Relaxed crystal structures

Al3TiN4 (Pmn21), relaxed in r2SCAN:
{"group": "Pmn2_1", "cell": {"a": 6.347, "b": 5.576, "c": 4.962}, "sites": [["Ti", "2a", 0, 0.8436, 0], ["Al", "2a", 0, 0.1774, 0.5243], ["Al", "4b", 0.2528, 0.3351, 0.0241], ["N", "2a", 0, 0.8447, 0.4348], ["N", "2a", 0, 0.188, 0.9077], ["N", "4b", 0.2386, 0.3458, 0.4045]]}

Al3TiN4 (Pmn21), relaxed in r2SCANh:
{"group": "Pmn2_1", "cell": {"a": 6.338, "b": 5.569, "c": 4.952}, "sites": [["Ti", "2a", 0, 0.8438, 0], ["Al", "2a", 0, 0.1778, 0.5237], ["Al", "4b", 0.2527, 0.3355, 0.0237], ["N", "2a", 0, 0.8448, 0.4354], ["N", "2a", 0, 0.1883, 0.9072], ["N", "4b", 0.2386, 0.3458, 0.404]]}

Be5TiN4 (R3m), relaxed in r2SCAN:
{"group": "R3m", "cell": {"a": 2.872, "c": 30.306}, "sites": [["Ti", "3a", 0, 0, 0], ["N", "3a", 0, 0, 0.3799], ["N", "3a", 0, 0, 0.7875], ["N", "3a", 0, 0, 0.5369], ["N", "3a", 0, 0, 0.2805], ["Be", "3a", 0, 0, 0.7314], ["Be", "3a", 0, 0, 0.4463], ["Be", "3a", 0, 0, 0.84], ["Be", "3a", 0, 0, 0.2236], ["Be", "3a", 0, 0, 0.6062]]}

Be5TiN4 (Pmma), relaxed in r2SCAN:
{"group": "Pmma", "cell": {"a": 19.917, "b": 2.855, "c": 5.045}, "sites": [["Ti", "2e", 0.25, 0, 0.8227], ["Ti", "2f", 0.25, 0.5, 0.3265], ["N", "4i", 0.0618, 0, 0.1413], ["N", "4j", 0.0636, 0.5, 0.6699], ["N", "4i", 0.1737, 0, 0.4866], ["N", "4j", 0.176, 0.5, -0.009], ["Be", "4i", 0.0216, 0, 0.8013], ["Be", "4i", 0.082, 0, 0.4686], ["Be", "4j", 0.0864, 0.5, 0.0002], ["Be", "4i", 0.1566, 0, 0.1554], ["Be", "4j", 0.1525, 0.5, 0.6578]]}

TiSiN2 (Pmma), relaxed in r2SCAN:
{"group": "Pmma", "cell": {"a": 10.297, "b": 2.898, "c": 5.213}, "sites": [["Ti", "2e", 0.25, 0, 0.4532], ["Ti", "2f", 0.25, 0.5, 0.9862], ["Si", "4i", 0.0519, 0, 0.7918], ["N", "4i", 0.1104, 0, 0.1213], ["N", "4j", 0.1128, 0.5, 0.6557]]}

Be5TiN4 (P63/mmc), relaxed in r2SCAN:
{"group": "P6_3/mmc", "cell": {"a": 5.768, "c": 19.901}, "sites": [["Ti", "2d", "2/3", "1/3", 0.25], ["Ti", "6h", 0.1661, 0.3322, 0.25], ["N", "4f", "1/3", "2/3", 0.0645], ["N", "12k", 0.834, 0.668, 0.0568], ["N", "4e", 0, 0, 0.1814], ["N", "12k", 0.5029, 0.0058, 0.1721], ["Be", "12k", 0.1644, 0.3288, 0.0321], ["Be", "12k", 0.5206, 0.0412, 0.086], ["Be", "4f", "1/3", "2/3", 0.1522], ["Be", "12k", 0.8449, 0.6898, 0.1537]]}

Be5TiN4 (Pmmn), relaxed in r2SCAN:
{"group": "Pmmn", "origin": 2, "cell": {"a": 2.889, "b": 19.958, "c": 10.015}, "sites": [["Ti", "2a", 0.25, 0.25, 0.0454], ["Ti", "2a", 0.25, 0.25, 0.5345], ["Ti", "2b", 0.75, 0.25, 0.2954], ["Ti", "2b", 0.75, 0.25, 0.7895], ["Be", "4e", 0.25, 0.026, 0.0578], ["Be", "4e", 0.75, 0.0311, 0.2993], ["Be", "4e", 0.25, 0.0345, 0.5281], ["N", "4e", 0.25, 0.0585, 0.6996], ["N", "4e", 0.75, 0.0577, 0.9669], ["N", "4e", 0.25, 0.0641, 0.2036], ["N", "4e", 0.75, 0.0563, 0.4642], ["Be", "4e", 0.75, 0.0859, 0.6355], ["Be", "4e", 0.25, 0.0816, 0.861], ["Be", "4e", 0.75, 0.0928, 0.1276], ["N", "4e", 0.75, 0.1733, 0.6236], ["N", "4e", 0.25, 0.1707, 0.8727], ["N", "4e", 0.75, 0.1756, 0.125], ["N", "4e", 0.25, 0.1795, 0.3773], ["Be", "4e", 0.25, 0.1585, 0.7032], ["Be", "4e", 0.75, 0.1578, 0.9571], ["Be", "4e", 0.25, 0.1537, 0.2215], ["Be", "4e", 0.75, 0.1466, 0.4473]]}

Be2TiN2 (P63/mmc), relaxed in r2SCANh:
{"group": "P6_3/mmc", "cell": {"a": 2.886, "c": 10.38}, "sites": [["Ti", "2b", 0, 0, 0.25], ["N", "4f", "1/3", "2/3", 0.1067], ["Be", "4f", "1/3", "2/3", 0.9324]]}
